Relaxed point defects in Ge2TeSe (Pm)

Each is one defect in a periodic cell, named by the atoms that it adds and removes. Nearby atoms may have rearranged, and its site needn't be the most stable one. Unless it was free, the lattice is the bulk crystal's, which may come from another functional.

One interstitial Fe atom (FeGe24Se12Te12, charge +2, atomic moments summing to 3.7 μB), relaxed in r2SCAN+rVV10:
49
Lattice="4.7294 -8.0892 -5.8856 4.7294 8.0892 -5.8856 3.3687 0 11.7906" pbc="T T T"
Te 8.936 -0.028 -8.744
Ge 4.842 0.005 -5.929
Ge 4.784 3.992 -5.868
Ge 8.912 0.261 -5.828
Se 6.69 1.808 -5.808
Se 6.392 5.919 -5.785
Se 6.287 -6.022 -5.676
Se 6.469 -2.086 -5.746
Ge 6.561 2.012 -3.218
Ge 6.444 6.081 -3.206
Ge 6.475 -6.047 -3.112
Ge 6.516 -2.034 -3.15
Te 8.5 -4.089 -2.871
Te 4.185 -4.044 -2.881
Te 8.519 -0.082 -2.888
Te 4.23 -0.033 -2.916
Te 4.233 3.997 -2.839
Te 8.426 4.048 -2.83
Ge 4.288 0.035 -0.053
Ge 8.471 -4.122 -0.002
Ge 4.236 -3.898 -0.026
Ge 8.528 0.124 0.014
Ge 4.33 4.028 -0.018
Ge 8.382 4.311 -0.001
Se 5.99 -2.011 0.122
Se 6.027 1.935 0.137
Se 10.337 1.941 0.14
Se 5.917 -5.995 0.194
Ge 12.482 0.441 0.203
Se 6.095 5.897 0.152
Se 10.139 -2.071 0.262
Ge 6.057 -2 2.715
Ge 6.022 1.972 2.724
Ge 10.361 2.056 2.749
Ge 5.909 6.054 2.682
Ge 5.985 -5.983 2.787
Ge 10.335 -2.026 2.882
Te 8.01 -4.076 3.014
Te 8.05 -0.052 2.994
Te 3.697 -0.028 2.989
Te 8.042 3.988 3.088
Fe 7.448 6.271 4.875
Ge 3.759 0.07 5.822
Ge 8.021 -3.901 5.897
Se 5.456 -1.976 5.968
Se 5.489 1.99 6.062
Ge 5.61 -1.963 8.55
Ge 5.608 2.012 8.625
Te 3.26 0.015 8.895

One interstitial Fe atom (FeGe24Se12Te12, charge +4, atomic moments summing to 2.2 μB), loosely relaxed in r2SCAN+rVV10:
49
Lattice="4.7294 -8.0892 -5.8856 4.7294 8.0892 -5.8856 3.3687 0 11.7906" pbc="T T T"
Te 8.93 -0.137 -8.72
Ge 8.99 0.116 -5.882
Ge 4.935 4.063 -5.856
Se 6.325 -6.076 -5.728
Se 6.301 -1.969 -5.717
Se 6.571 1.924 -5.683
Ge 6.326 -6.145 -3.184
Ge 6.316 -1.921 -3.161
Ge 6.53 6.024 -3.165
Ge 6.554 1.992 -3.145
Te 8.501 -0.123 -2.869
Te 4.146 0.062 -2.856
Te 4.153 -4.081 -2.838
Te 8.168 -4.071 -2.786
Te 4.182 4.007 -2.817
Te 8.535 4.021 -2.806
Ge 4.194 -3.922 0.002
Ge 8.568 0.019 -0.039
Ge 4.138 0.086 -0.028
Ge 12.689 0.141 0.03
Ge 8.468 4.219 0.024
Ge 8.2 -3.924 0.114
Se 10.146 -2.18 0.144
Se 10.361 1.842 0.137
Ge 4.241 4.126 0.062
Se 5.973 -6.112 0.184
Se 1.828 -2.1 0.209
Se 5.912 -2.013 0.175
Se 5.884 2.009 0.227
Se 6.08 5.951 0.184
Ge 5.995 -6.073 2.739
Ge 10.292 -2.12 2.717
Ge 5.966 -2.013 2.723
Ge 5.978 1.858 2.686
Ge 10.366 1.899 2.661
Ge 6.062 6.107 2.699
Te 7.949 -0.003 3.034
Te 7.935 -4.038 3.099
Te 3.756 0.047 3.057
Te 8.252 3.965 3.138
Fe 5.84 3.917 4.089
Ge 7.95 -3.885 5.934
Ge 3.738 0.148 5.891
Ge 8.054 0.134 5.893
Se 5.492 -2.005 6.074
Se 5.405 2.128 6.071
Ge 5.566 -1.976 8.627
Ge 5.509 2.113 8.644
Te 3.249 -0.07 8.968

One interstitial Fe atom (FeGe24Se12Te12, atomic moments summing to 2.2 μB), loosely relaxed in r2SCAN+rVV10:
49
Lattice="4.7294 -8.0892 -5.8856 4.7294 8.0892 -5.8856 3.3687 0 11.7906" pbc="T T T"
Te 8.931 -0.1 -8.696
Ge 9.013 0.067 -5.851
Ge 4.787 4.045 -5.859
Se 6.344 -6.018 -5.655
Se 6.407 -2.016 -5.704
Se 6.427 1.93 -5.705
Ge 6.538 6.006 -3.166
Ge 6.445 -5.997 -3.078
Ge 6.491 -2.003 -3.128
Ge 6.51 1.977 -3.123
Te 8.453 -4.074 -2.852
Te 8.51 -0.06 -2.856
Te 4.163 -0.025 -2.854
Te 4.209 3.982 -2.85
Te 4.202 -4.11 -2.817
Te 8.496 3.973 -2.826
Ge 8.47 -3.943 0.048
Ge 8.653 -0.012 0.037
Ge 4.174 0.127 -0.008
Ge 4.182 3.985 0.032
Ge 8.602 4.125 0.042
Se 5.841 5.99 0.043
Se 6.124 -6.245 0.133
Ge 4.065 -3.777 0.061
Se 1.869 -2.256 0.13
Se 10.267 -2.111 0.224
Se 5.855 -1.963 0.195
Ge 12.688 0.209 0.161
Se 10.524 1.738 0.159
Se 5.931 1.982 0.202
Fe 7.885 6.304 1.143
Ge 6.079 -6.083 2.716
Ge 10.397 1.952 2.746
Ge 10.315 -2.072 2.817
Ge 5.985 -2 2.779
Ge 6.021 2.001 2.767
Ge 6.086 6.073 2.9
Te 8.008 -0.053 3.036
Te 8.043 3.963 3.034
Te 7.979 -4.066 3.067
Te 3.716 -0.005 3.06
Ge 3.543 0.31 5.811
Ge 8.046 0.057 5.903
Ge 8.022 -3.903 5.958
Se 5.607 -2.162 6.067
Se 5.381 2.045 6.091
Ge 5.58 -2.046 8.61
Ge 5.541 2.041 8.671
Te 3.332 -0.005 9.079

One interstitial Fe atom (FeGe24Se12Te12, charge -2), loosely relaxed in r2SCAN+rVV10:
49
Lattice="4.7294 -8.0892 -5.8856 4.7294 8.0892 -5.8856 3.3687 0 11.7906" pbc="T T T"
Te 8.883 -0.074 -8.738
Ge 4.791 -0.006 -5.94
Se 6.619 1.796 -5.896
Ge 8.744 0.278 -5.818
Se 6.286 -6.066 -5.669
Se 6.358 -2.088 -5.655
Se 6.292 6.143 -5.64
Ge 6.373 -6.081 -3.111
Ge 6.544 2.021 -3.076
Ge 6.409 -1.977 -3.044
Ge 6.433 6.167 -3.021
Te 8.457 -0.097 -2.878
Te 4.128 -0.006 -2.867
Te 8.463 4.01 -2.859
Te 4.146 -4.066 -2.825
Te 4.164 3.939 -2.771
Te 8.277 -4.06 -2.734
Se 6.465 1.789 -0.251
Ge 8.648 4.082 -0.086
Ge 4.201 -3.913 0.041
Ge 4.408 0.162 -0.03
Ge 8.53 0.155 -0.019
Ge 8.5 -4.019 0.117
Ge 12.668 0.123 0.051
Se 5.991 5.945 0.124
Se 5.849 -6.002 0.241
Se 10.386 -2.279 0.244
Se 5.949 -2.006 0.175
Se 10.256 2.027 0.159
Ge 4.444 4.026 0.231
Fe 6.71 3.743 0.97
Ge 6.015 5.84 2.641
Ge 6.048 2.254 2.692
Ge 5.978 -6.04 2.842
Ge 10.295 -2.056 2.806
Ge 6.033 -1.934 2.804
Ge 10.275 2.051 2.855
Te 3.7 0.002 3.01
Te 8.009 -0.027 2.977
Te 7.945 -4.064 3.089
Te 8.094 3.952 3.193
Ge 3.727 0.051 5.911
Ge 7.976 -3.971 5.957
Se 5.531 -1.988 6.035
Se 5.409 1.997 6.106
Ge 7.884 4.284 6.125
Ge 5.547 -1.971 8.652
Ge 5.488 2.016 8.68
Te 3.195 -0.085 8.91

One interstitial Fe atom (FeGe24Se12Te12, charge -1, atomic moments summing to 1.3 μB), loosely relaxed in r2SCAN+rVV10:
49
Lattice="4.7294 -8.0892 -5.8856 4.7294 8.0892 -5.8856 3.3687 0 11.7906" pbc="T T T"
Te 8.871 -0.06 -8.733
Ge 4.793 0.021 -5.947
Se 6.607 1.826 -5.865
Ge 8.719 0.309 -5.817
Se 6.315 -6.078 -5.676
Se 6.367 -2.08 -5.668
Se 6.285 6.128 -5.613
Ge 6.396 -6.093 -3.119
Ge 6.429 -1.976 -3.068
Ge 6.547 2.01 -3.09
Ge 6.441 6.169 -3.009
Te 8.483 -0.105 -2.888
Te 4.138 -0.032 -2.873
Te 4.154 -4.071 -2.835
Te 8.47 4.017 -2.849
Te 8.31 -4.07 -2.74
Te 4.168 3.934 -2.724
Se 6.435 1.685 -0.244
Ge 8.695 4.083 -0.101
Ge 4.205 -3.907 0.014
Ge 4.374 0.088 -0.042
Ge 8.526 0.153 -0.022
Ge 8.54 -4.025 0.126
Ge 12.687 0.129 0.069
Se 5.852 -5.996 0.231
Se 10.411 -2.281 0.243
Se 5.957 -2.037 0.172
Se 10.259 2.028 0.163
Se 5.913 5.982 0.162
Ge 4.275 4.115 0.274
Fe 6.656 3.753 0.859
Ge 6.011 2.245 2.635
Ge 6.032 5.943 2.732
Ge 5.995 -6.047 2.817
Ge 10.298 -2.048 2.809
Ge 6.051 -1.941 2.796
Ge 10.282 2.06 2.839
Te 3.71 -0.007 3.03
Te 8.011 -0.023 2.98
Te 7.956 -4.077 3.078
Te 8.042 3.968 3.208
Ge 7.999 -3.962 5.942
Ge 3.728 0.05 5.917
Se 5.555 -2.01 6.035
Se 5.431 1.969 6.102
Ge 7.868 4.288 6.152
Ge 5.552 -1.995 8.647
Ge 5.518 2.022 8.682
Te 3.205 -0.075 8.92

One interstitial Fe atom (FeGe24Se12Te12, charge +1, atomic moments summing to 2.9 μB), relaxed in r2SCAN+rVV10:
49
Lattice="4.7294 -8.0892 -5.8856 4.7294 8.0892 -5.8856 3.3687 0 11.7906" pbc="T T T"
Te 8.932 -0.082 -8.714
Ge 4.802 4.065 -5.861
Ge 8.987 0.128 -5.845
Se 6.354 -6.028 -5.676
Se 6.425 -2.032 -5.721
Se 6.432 1.93 -5.718
Ge 6.533 6.007 -3.151
Ge 6.479 -6.007 -3.099
Ge 6.493 -2.02 -3.141
Ge 6.513 1.994 -3.137
Te 8.467 -4.07 -2.859
Te 8.502 -0.063 -2.869
Te 4.189 3.971 -2.862
Te 4.21 -4.112 -2.791
Te 4.193 -0.013 -2.847
Te 8.508 3.991 -2.804
Ge 8.658 -0.005 0.027
Ge 4.2 0.104 -0.021
Ge 4.148 3.953 0.02
Ge 8.59 4.04 0.039
Se 5.775 5.995 -0.004
Se 6.115 -6.21 0.136
Ge 8.465 -3.935 0.054
Ge 4.083 -3.774 0.063
Se 1.867 -2.23 0.141
Se 10.529 1.75 0.142
Se 10.265 -2.107 0.218
Se 5.885 -1.969 0.208
Ge 12.694 0.199 0.16
Se 5.927 1.993 0.2
Fe 7.807 6.253 1.121
Ge 6.092 -6.097 2.73
Ge 10.389 1.954 2.725
Ge 10.318 -2.062 2.814
Ge 6.014 -1.998 2.785
Ge 6.016 2.011 2.761
Te 8.026 -0.035 3.037
Ge 6.037 6.067 2.951
Te 7.994 -4.068 3.058
Te 3.708 -0.004 3.063
Te 8.026 3.988 3.052
Ge 3.549 0.372 5.798
Ge 8.044 -3.926 5.941
Ge 8.063 0.031 5.887
Se 5.519 -2.166 6.136
Se 5.388 2.051 6.097
Ge 5.663 -2.049 8.699
Ge 5.543 2.029 8.684
Te 3.319 -0.032 9.066

One interstitial Fe atom (FeGe24Se12Te12, charge +3, atomic moments summing to 3 μB), relaxed in r2SCAN+rVV10:
49
Lattice="4.7294 -8.0892 -5.8856 4.7294 8.0892 -5.8856 3.3687 0 11.7906" pbc="T T T"
Te 8.928 -0.02 -8.742
Ge 4.85 0.013 -5.93
Ge 4.784 4.016 -5.886
Se 6.471 -2.094 -5.756
Ge 8.874 0.295 -5.843
Se 6.684 1.826 -5.786
Se 6.403 5.918 -5.787
Se 6.281 -6.013 -5.678
Ge 6.507 -2.057 -3.175
Ge 6.552 2 -3.21
Ge 6.418 6.069 -3.227
Ge 6.478 -6.047 -3.123
Te 8.523 -4.081 -2.87
Te 4.171 -4.036 -2.879
Te 8.528 -0.091 -2.881
Te 4.223 -0.038 -2.923
Te 4.247 3.988 -2.845
Te 8.439 4.056 -2.832
Ge 4.292 0.029 -0.071
Ge 8.49 -4.131 -0.001
Ge 4.234 -3.874 -0.045
Ge 8.525 0.104 0.016
Ge 4.342 4.014 -0.035
Ge 8.364 4.328 0.003
Se 5.998 -2.005 0.134
Se 6.094 5.891 0.148
Se 5.903 -5.983 0.189
Ge 12.47 0.484 0.219
Se 6.043 1.919 0.152
Se 10.338 1.933 0.155
Se 10.144 -2.09 0.292
Ge 6.055 -2.02 2.71
Ge 6.05 1.952 2.72
Ge 10.327 2.054 2.743
Ge 5.921 6.047 2.657
Ge 5.976 -5.999 2.763
Ge 10.346 -2.05 2.9
Te 7.997 -4.076 3.033
Te 8.072 -0.058 3.01
Te 3.711 -0.019 2.981
Te 8.06 3.984 3.087
Fe 7.426 6.333 4.895
Ge 3.762 0.08 5.834
Ge 8.012 -3.881 5.898
Se 5.455 -1.973 5.995
Se 5.509 1.982 6.063
Ge 5.588 -1.982 8.558
Ge 5.607 1.982 8.617
Te 3.273 0.021 8.9
